Relaxed structures: amorphous Ga55Hf29Sn16 oxide

A learned potential made each cell by melting and quenching, and DFT then relaxed it at 0 K.

A cell of the glass, with its volume free (Ga20Hf11O64Sn6), relaxed in r2SCAN+rVV10:
101
Lattice="10.663 0 0 0 10.663 0 0 0 10.663" pbc="T T T"
O 5.542 2.755 0.138
Ga 0.762 7.353 0.073
O 7.605 10.485 0.139
O 10.294 0.695 0.514
Ga 9.273 9.851 0.619
O 1.835 8.714 0.764
O 3.965 0.484 0.947
O 10.318 3.275 1.055
Sn 7.244 2.231 1.2
Hf 9.401 5.106 1.396
O 4.559 8.361 1.383
Hf 5.772 9.996 1.394
O 5.141 5.504 1.469
O 0.285 6.42 1.555
O 3.031 2.821 1.719
O 7.616 4.065 1.855
Ga 10.555 1.684 2.155
O 7.998 6.482 2.233
O 9.846 9.157 2.222
Ga 3.749 4.454 2.285
Ga 1.032 9.272 2.419
Ga 3.188 1.008 2.539
O 6.179 1.079 2.469
O 1.383 0.437 2.585
O 8.68 1.538 2.667
O 2.769 5.939 2.809
O 7.296 9.409 2.753
Ga 6.52 5.366 2.889
Sn 3.835 7.678 3.111
Ga 8.536 7.976 3.157
O 4.084 10.028 3.199
O 5.202 3.92 3.311
O 10.117 4.863 3.26
O 1.869 8.123 3.585
O 0.244 2.477 3.793
O 5.543 6.783 3.889
Hf 0.914 6.092 3.961
Hf 7.608 0.348 4.084
O 10.114 7.447 4.135
O 3.445 1.734 4.345
Ga 5.003 2.758 4.638
Sn 9.3 3.582 4.568
O 7.516 4.588 4.626
Ga 1.781 2.648 4.744
O 2.35 4.417 4.758
O 7.877 7.787 4.99
Ga 4.313 10.221 4.979
O 6.423 1.757 5.161
O 3.949 8.23 5.208
O 6.135 9.92 5.156
O 9.124 10.085 5.17
O 8.863 1.903 5.578
Hf 6.029 7.909 5.649
O 10.53 4.671 5.65
Hf 9.675 8.117 5.995
O 4.875 3.967 6.07
O 1.02 6.88 6.091
O 1.168 1.812 6.229
Ga 6.59 4.711 6.231
Ga 3.275 4.833 6.31
O 0.544 9.417 6.5
O 3.285 10.36 6.47
Sn 10.156 0.552 6.628
Hf 2.373 8.373 6.697
Ga 7.255 1.785 6.895
O 6.354 6.355 6.931
O 3.425 6.413 7.23
O 7.394 3.552 7.396
O 9.393 6.485 7.403
Sn 0.274 5.245 7.507
O 1.997 4.242 7.589
O 5.651 8.679 7.582
O 8.499 8.799 7.691
Ga 4.109 0.603 7.836
O 8.418 0.661 7.826
O 5.922 0.772 7.826
Ga 1.781 2.311 7.956
O 3.638 2.361 8.094
O 0.333 1.057 8.387
O 9.918 3.777 8.46
O 2.4 8.579 8.584
Ga 5.728 7.03 8.655
Hf 6.984 9.906 8.694
Ga 8.066 4.19 9.038
Ga 2.972 5.823 9.031
Sn 8.752 7.322 9.09
O 6.482 5.258 9.27
O 1.143 6.208 9.284
O 3.135 0.302 9.366
O 4.196 7.092 9.705
O 7.027 7.934 9.722
Hf 10.287 2.262 9.876
O 1.599 2.655 9.884
O 3.638 4.379 9.984
O 5.378 9.804 10.041
O 8.207 2.65 10.126
O 8.993 5.599 10.083
O 9.966 8.438 10.193
Hf 3.47 9.101 10.206
Hf 3.519 2.189 10.347
Ga 5.379 4.645 10.558

A cell of the glass, with its volume free (Ga20Hf10O62Sn6), relaxed in r2SCAN+rVV10:
98
Lattice="10.5717 0 0 0 10.5717 0 0 0 10.5717" pbc="T T T"
Hf 5.267 7.87 0.104
Hf 2.214 9.308 0.12
O 6.096 2.405 0.22
O 7.226 4.891 0.187
Ga 3.039 5.268 0.248
O 5.863 9.889 0.256
O 3.782 3.621 0.729
O 4.698 5.963 0.784
Ga 0.332 6.565 1.001
Sn 10.327 3.478 1.065
O 3.783 1.012 1.314
O 3.656 8.295 1.293
Hf 5.712 4.13 1.375
Ga 8.071 6.211 1.445
O 6.783 7.642 1.36
O 1.609 5.061 1.502
Sn 5.781 0.951 1.615
O 8.904 2.449 1.935
O 9.742 5.25 1.939
O 1.726 10.246 1.875
O 0.908 2.595 2.455
O 0.8 7.548 2.501
O 6.918 5.167 2.734
Ga 2.689 1.032 2.881
O 5.679 2.665 2.904
O 8.722 7.387 2.923
Ga 3.552 7.488 2.94
O 6.859 10.515 2.853
O 9.595 10.327 3.115
Hf 7.184 8.647 3.282
Hf 1.892 4.214 3.413
O 3.617 5.666 3.413
Sn 0.744 9.391 3.415
Hf 9.833 1.689 3.575
O 3.16 2.749 3.572
O 5.2 8.115 3.744
Ga 10.169 6.755 3.916
O 4.243 0.422 3.967
O 2.636 8.602 4.154
O 1.344 0.656 4.255
Ga 7.736 4.572 4.253
O 8.389 2.894 4.597
O 1.096 5.694 4.662
O 0.631 3.165 4.837
Ga 4.233 9.362 4.81
Hf 4.708 2.215 4.874
Ga 4.61 5.497 4.942
O 9.101 5.611 5.022
O 0.012 8.312 4.994
O 7.428 8.617 5.258
O 6.362 5.001 5.465
O 9.769 1.044 5.631
O 3.818 4.01 5.749
O 6.264 1.895 5.983
Sn 0.009 4.728 6.101
Hf 1.144 1.502 6.165
O 3.281 1.524 6.341
O 4.675 6.707 6.316
Sn 8.178 2.04 6.514
Ga 0.914 8.57 6.557
O 4.4 9.431 6.627
Ga 8.085 9.132 6.789
O 1.668 10.185 6.965
O 1.514 3.548 7.243
O 9.497 3.488 7.201
O 2.202 7.454 7.277
Sn 6.101 5.769 7.4
O 8.188 0.237 7.527
Ga 3.405 3.825 7.628
Ga 4.008 7.893 7.63
O 9.838 8.633 7.583
O 10.519 6.04 7.783
Hf 3.594 0.271 7.991
O 0.241 1.384 8.122
O 7.934 5.771 8.101
O 5.252 4.172 8.171
O 7.471 2.746 8.402
O 5.572 0.576 8.509
Ga 1.534 6.388 8.613
O 7.547 8.524 8.564
Ga 0.334 3.131 8.676
Ga 9.046 7.192 8.735
O 3.744 2.322 8.779
O 5.29 7.03 8.773
Ga 5.712 2.422 8.911
O 2.788 5.091 8.936
Hf 9.903 10.385 8.905
Ga 8.065 4.258 9.245
O 3.685 8.941 9.197
Ga 6.995 10.252 9.348
O 2.423 0.455 9.682
O 9.79 4.121 9.799
O 0.394 9.177 10.012
O 8.528 0.317 10.141
O 1.224 2.819 10.327
O 1.773 6.995 10.358
Ga 2.946 2.109 10.543
O 9.341 6.882 10.531

A cell of the glass, with its volume free (Ga20Hf11O64Sn6), relaxed in r2SCAN+rVV10:
101
Lattice="10.6767 0 0 0 10.6767 0 0 0 10.6767" pbc="T T T"
O 4.402 7.068 0.02
O 2.134 5.273 0.075
Ga 5.023 1.555 0.152
Ga 8.114 1.766 0.166
O 1.219 0.057 0.324
O 0.728 2.675 0.514
O 7.223 6.379 0.457
Ga 2.674 7.39 0.827
Hf 5.559 8.709 0.826
O 9.583 8.187 0.87
O 6.514 2.238 1.11
O 3.557 1.443 1.274
Ga 1.768 4.035 1.314
O 5.338 4.633 1.532
O 1.331 8.55 1.612
O 3.756 9.089 1.554
Ga 2.524 10.422 1.749
O 7.05 9.514 1.767
O 8.831 1.903 1.908
Ga 7.416 6.401 2.241
Sn 0.032 1.865 2.467
O 2.762 6.292 2.455
Ga 4.496 5.763 2.609
O 3.021 3.741 2.733
O 0.495 3.777 2.718
O 7.935 4.69 2.712
O 5.777 7.256 2.689
Sn 10.487 8.012 2.785
O 1.474 0.632 3.029
Ga 3.974 2.161 2.995
Sn 7.368 2.727 3.186
Ga 7.948 9.919 3.238
O 0.2 6.109 3.3
O 8.642 7.22 3.329
O 9.763 9.857 3.311
O 4.007 0.576 3.814
O 5.469 2.98 3.857
O 7.28 0.823 4.026
Hf 1.762 4.924 4.024
O 1.101 8.721 4.239
O 10.081 1.552 4.355
Hf 9.22 5.394 4.379
O 4.86 5.663 4.471
O 8.396 3.477 4.766
Hf 5.769 7.466 4.919
O 7.372 8.991 4.924
Hf 0.571 10.57 4.948
O 4.189 8.596 4.959
Ga 4.783 4.013 5.288
O 0.182 4.36 5.29
O 2.951 3.672 5.418
O 7.568 6.233 5.434
O 2.218 6.307 5.36
Ga 2.426 8.204 5.403
Ga 4.081 10.664 5.511
Ga 7.321 0.169 5.8
O 10.057 6.768 5.819
O 2.368 10.163 5.975
Hf 9.795 2.729 6.066
O 0.919 1.675 6.223
O 9.973 9.641 6.25
Hf 8.644 8.038 6.372
O 5.657 10.414 6.426
O 8.572 1.202 6.681
O 5.889 3.908 6.743
Ga 0.92 6.264 6.724
Ga 2.456 2.461 6.76
O 4.092 1.657 6.885
O 5.779 7.124 6.899
O 1.588 7.946 7.102
O 8.667 4.215 7.249
Ga 7.127 5.418 7.171
O 7.794 9.597 7.593
Ga 5.39 2.545 7.932
O 8.301 6.85 7.943
O 0.742 4.969 8.025
O 3.481 5.719 8.033
Hf 9.537 10.652 8.132
O 4.103 8.962 8.296
Ga 2.217 9.094 8.337
O 1.052 10.63 8.389
O 10.287 2.355 8.461
Hf 5.939 10.007 8.451
O 6.481 1.248 8.622
O 2.378 2.861 8.671
Sn 4.834 6.987 8.694
O 6.224 5.446 8.902
Sn 9.667 4.262 8.956
Ga 2.338 4.769 9.015
O 9.867 8.836 9.07
Sn 1.136 1.546 9.61
O 6.493 8.333 9.593
O 4.988 3.099 9.715
Hf 8.558 7.403 9.895
O 1.859 8.123 9.886
O 9.021 0.498 9.997
O 8.16 3.498 10.139
O 9.724 5.819 10.092
O 5.258 10.465 10.39
Hf 6.388 4.439 10.613
Ga 0.36 9.011 10.627

A cell of the glass, with its volume free (Ga20Hf10O62Sn6), relaxed in r2SCAN+rVV10:
98
Lattice="10.7105 0 0 0 10.7105 0 0 0 10.7105" pbc="T T T"
Hf 0.904 2.071 0.338
O 9.454 6.329 0.446
Sn 4.503 2.122 0.527
Ga 8.023 2.88 0.518
O 1.267 4.975 0.488
Sn 7.503 7.164 0.495
O 10.615 0.473 0.585
Ga 8.913 10.552 0.641
O 6.461 5.439 0.691
O 5.88 8.403 0.737
O 2.763 1.016 0.836
O 5.339 0.343 0.853
O 9.887 3.066 0.863
O 0.612 8.036 1.206
Ga 3.664 10.135 1.166
Ga 6.201 9.743 2.142
O 1.473 2.916 2.23
O 4.699 3.271 2.191
O 7.938 10.559 2.198
O 7.485 3.276 2.283
Ga 6.156 4.602 2.286
Ga 1.754 4.781 2.282
O 3.31 5.656 2.448
O 7.988 7.29 2.403
Hf 10.016 7.185 2.483
O 4.361 9.765 2.815
O 0.353 5.655 3.062
O 10.564 0.662 3.512
O 10.031 8.845 3.536
O 5.904 5.947 3.574
Ga 4.163 2.559 3.799
O 6.737 9.1 3.842
Ga 8.072 2.829 4.044
Ga 4.087 5.727 4.03
O 2.732 1.396 4.083
Hf 0.834 2.262 4.082
O 9.814 3.359 4.241
Ga 0.66 9.853 4.256
Hf 8.561 10.199 4.276
O 9.083 6.314 4.429
Sn 7.311 7.236 4.475
O 2.363 9.378 4.472
Ga 3.957 10.619 4.459
O 5.234 1.394 4.701
O 1.557 4.239 4.656
Ga 10.425 5.053 4.774
O 8.044 1.226 4.878
O 6.856 3.794 4.973
O 4.167 4.037 4.974
O 3.831 6.817 5.449
O 8.248 8.744 5.718
O 10.374 10.261 5.78
O 4.401 9.641 5.999
Ga 2.579 3.689 6.105
O 1.021 7.376 6.072
Sn 2.713 8.389 6.229
O 1.072 2.299 6.343
Hf 5.776 2.928 6.335
O 6.601 7.006 6.42
O 10.25 4.934 6.697
O 3.782 2.429 6.905
Ga 4.914 6.407 6.892
O 6.264 0.988 7.175
O 2.016 9.965 7.308
Ga 0.11 6.572 7.389
Ga 0.013 3.343 7.518
O 5.313 4.749 7.529
Ga 5.068 10.38 7.523
Hf 0.027 0.094 7.588
O 2.354 4.722 7.575
Sn 7.769 8.361 7.615
O 9.662 1.858 7.809
O 7.098 3.17 7.933
O 3.858 7.666 7.886
O 8.722 10.207 8.077
O 9.377 7.386 8.273
Sn 7.83 1.329 8.359
Ga 3.031 1.957 8.453
O 6.064 9.118 8.474
O 3.988 0.392 8.879
O 1.446 1.183 9.052
O 1.007 6.574 9.066
O 0.494 9.522 9.197
Ga 2.319 10.087 9.176
O 0.515 3.683 9.284
Hf 6.436 4.666 9.302
O 6.77 6.81 9.266
Hf 2.401 5.086 9.497
Hf 4.838 7.814 9.711
O 8.355 4.249 9.889
O 4.216 5.916 9.873
O 3.218 3.116 9.952
Hf 10.569 7.923 10.14
O 8.007 1.192 10.355
O 6.054 3.025 10.447
O 3.264 9.007 10.437
Ga 10.117 4.643 10.57
O 8.717 8.802 10.676

A cell of the glass, with its volume free (Ga20Hf11O62Sn5), relaxed in r2SCAN+rVV10:
98
Lattice="10.7422 0 0 0 10.7422 0 0 0 10.7422" pbc="T T T"
O 0.194 0.062 0.028
Sn 10.357 4.478 0.033
O 5.524 10.352 0.003
O 1.296 3.024 0.243
O 7.329 8.434 0.41
O 3.76 1.524 0.542
O 8.071 1.651 0.51
O 3.749 4.786 0.683
Hf 2.232 6.877 0.683
O 6.184 5.948 0.865
O 2.972 9.623 0.883
Ga 2.99 3.129 0.963
Sn 8.05 6.686 1.057
Hf 7.376 10.495 1.056
Hf 7.059 3.205 1.291
O 8.648 4.516 1.258
O 0.884 5.443 1.301
Sn 1.043 9.937 1.591
O 0.91 7.98 1.909
Sn 4.213 0.284 2.08
O 6.154 1.21 2.076
Ga 4.859 5.547 2.172
O 3.586 6.958 2.198
O 8.666 10.352 2.532
O 2.067 0.576 2.604
O 5.713 3.954 2.709
O 2.585 3.501 2.77
O 8.858 7.203 2.757
O 5.192 9.465 2.794
Ga 1.047 4.549 2.872
O 0.071 2.99 3.209
Ga 10.53 7.504 3.395
O 7.747 2.83 3.477
Ga 1.698 2.061 3.576
O 5.642 6.329 3.749
O 4.281 1.416 3.808
O 0.3 9.493 3.792
Ga 6.19 1.724 3.917
Hf 4.491 8.049 3.942
O 0.538 5.813 4.019
Ga 9.357 10.339 4.194
Ga 9.338 2.935 4.392
Hf 6.683 4.668 4.527
O 2.688 7.377 4.74
O 8.642 4.929 4.794
O 9.741 1.187 5.048
O 3.309 9.817 5.066
O 6.553 0.412 5.191
O 3.778 4.389 5.217
O 1.961 1.741 5.354
O 6.115 2.933 5.437
Ga 3.63 0.854 5.461
O 10.562 7.592 5.459
Hf 1.539 8.928 5.521
O 8.589 9.311 5.514
O 5.674 8.166 5.552
Ga 3.004 5.897 5.784
Hf 10.36 5.44 5.861
O 10.325 3.42 5.992
Ga 6.822 9.502 6.056
O 6.194 5.14 6.466
Hf 0.365 1.658 6.628
Ga 4.706 3.687 6.626
O 0.786 10.402 6.619
O 1.511 5.331 6.72
Ga 9.187 8.072 6.803
Ga 6.283 1.335 6.855
O 4.419 1.735 6.897
Ga 5.955 6.857 7.035
O 4.055 6.735 7.074
O 7.397 8.068 7.427
O 9.638 6.289 7.499
O 1.815 8.344 7.503
O 6.369 10.37 7.66
O 7.483 2.22 7.862
O 1.386 2.699 8.092
O 3.932 4.259 8.342
Ga 2.032 4.402 8.256
O 10.307 0.815 8.412
Ga 3.314 7.765 8.388
O 9.903 8.66 8.418
Sn 0.763 9.759 8.741
O 4.349 9.178 8.885
O 5.986 6.863 9.005
O 2.217 0.361 9.14
Ga 10.571 6.971 9.057
Hf 8.533 1.455 9.275
Hf 6.433 8.996 9.254
O 0.957 5.4 9.43
Ga 0.851 1.747 9.72
O 9.861 2.954 9.673
Hf 5.093 5.254 9.845
O 7.965 10.349 9.781
O 3.46 6.666 9.852
O 1.158 8.091 10.021
Ga 3.741 10.527 10.071
O 6.159 3.624 10.337
O 9.416 6.297 10.36

A cell of the glass, with its volume free (Ga20Hf10O62Sn6), relaxed in r2SCAN+rVV10:
98
Lattice="10.6368 0 0 0 10.6368 0 0 0 10.6368" pbc="T T T"
O 0.177 5.475 0.151
Ga 4.041 1.045 0.419
O 2.814 5.629 0.381
O 8.04 10.633 0.367
O 6.426 6.901 0.707
O 5.23 4.346 0.799
O 1.234 2.962 0.858
Hf 3.151 3.762 1.09
O 1.606 8.449 1.127
Sn 5.308 8.554 1.061
Hf 9.949 4.06 1.207
O 9.28 8.018 1.156
Ga 2.351 6.782 1.65
O 4.32 10.24 1.641
O 4.327 2.236 1.896
O 8.306 2.954 2.006
Hf 6.279 3.217 2.167
O 3.853 7.703 2.207
O 6.88 8.95 2.245
Ga 7.793 10.535 2.223
O 9.292 5.625 2.304
O 6.492 1.139 2.441
Hf 7.711 6.91 2.351
Ga 10.494 7.744 2.562
O 2.439 0.789 2.81
O 6.788 5.095 2.81
Sn 2.615 9.435 2.78
O 1.185 6.448 3.04
O 2.426 3.993 3.059
O 9.265 0.362 3.264
O 0.011 3.137 3.296
O 0.746 9.16 3.484
Hf 4.791 0.827 3.576
Ga 9.037 2.173 3.55
O 8.992 7.838 3.722
O 5.698 2.975 4.037
Ga 0.895 4.854 4.047
O 6.161 7.298 3.962
Sn 1.798 2.167 4.086
O 4.071 9.603 4.191
Ga 6.22 5.527 4.468
O 6.24 0.011 4.916
O 3.605 1.852 4.929
Ga 10.404 10.025 4.885
Ga 5.771 8.8 5.054
O 8.397 2.539 5.249
O 10.153 5.387 5.211
O 1.18 0.637 5.406
O 1.408 3.627 5.483
O 4.823 5.09 5.541
Ga 4.693 3.192 5.627
Sn 9.014 7.082 5.567
O 7.625 5.48 5.672
O 10.543 8.397 5.943
O 9.116 0.003 6.019
Ga 8.901 4.157 5.951
O 7.451 8.283 6.025
Hf 7.437 0.842 6.405
O 5.865 2.239 6.739
O 4.789 8.315 6.681
Ga 1.976 0.487 7.122
Hf 4.715 6.347 7.125
O 3.615 3.492 7.243
O 2.791 6.523 7.151
Ga 1.765 3.61 7.283
O 9.18 6.911 7.623
O 9.215 4.056 7.748
O 3.76 0.45 7.765
Ga 10.434 8.573 7.786
O 6.488 10.032 7.755
Ga 7.426 8.265 7.867
O 1.231 1.979 8.061
O 1.18 9.795 8.094
Ga 4.563 9.431 8.249
O 7.93 1.376 8.387
O 1.125 4.881 8.405
O 6.435 6.795 8.366
Sn 4.78 2.38 8.468
O 8.84 9.11 8.805
O 6.372 3.647 8.944
Ga 8.22 3.085 9.021
O 4.35 5.623 8.99
Hf 9.938 5.603 9.021
Hf 2.395 6.415 9.063
O 0.59 7.48 9.153
O 3.247 8.351 9.332
Ga 6.965 0.137 9.488
Hf 6.173 5.42 9.939
O 5.677 9.253 9.88
O 5.546 1.253 9.974
Sn 0.83 1.637 10.038
O 3.425 2.747 9.979
Ga 1.72 9.336 9.953
O 9.721 2.731 10.16
O 8.27 4.907 10.153
O 2.477 0.392 10.358
O 0.153 10.401 10.484
Ga 9.308 9.367 10.58
